Relaxed crystal structures

Zr3SnO8 (I-42m), relaxed in HSE06:
{"group": "I-42m", "cell": {"a": 5.078, "c": 10.505}, "sites": [["Zr", "2a", 0, 0, 0], ["Zr", "4d", 0, 0.5, 0.25], ["Sn", "2b", 0, 0, 0.5], ["O", "8i", 0.2188, 0.2188, 0.1559], ["O", "8i", 0.2354, 0.2354, 0.4041]]}

Zr3TiO8 (Fmm2), relaxed in HSE06:
{"group": "Fmm2", "cell": {"a": 6.997, "b": 7.215, "c": 10.424}, "sites": [["Zr", "4a", 0, 0, 0], ["Zr", "8b", 0.25, 0.25, 0.2496], ["Ti", "4a", 0, 0, 0.5099], ["O", "8d", 0.215, 0, 0.1574], ["O", "8c", 0, 0.2, 0.8428], ["O", "8d", 0.2152, 0, 0.4105], ["O", "8c", 0, 0.2286, 0.5929]]}

Ti3GeO8 (I-42m), relaxed in HSE06:
{"group": "I-42m", "cell": {"a": 4.715, "c": 10.256}, "sites": [["Ti", "2a", 0, 0, 0], ["Ti", "4d", 0, 0.5, 0.25], ["Ge", "2b", 0, 0, 0.5], ["O", "8i", 0.2083, 0.2083, 0.1688], ["O", "8i", 0.2316, 0.2316, 0.4173]]}
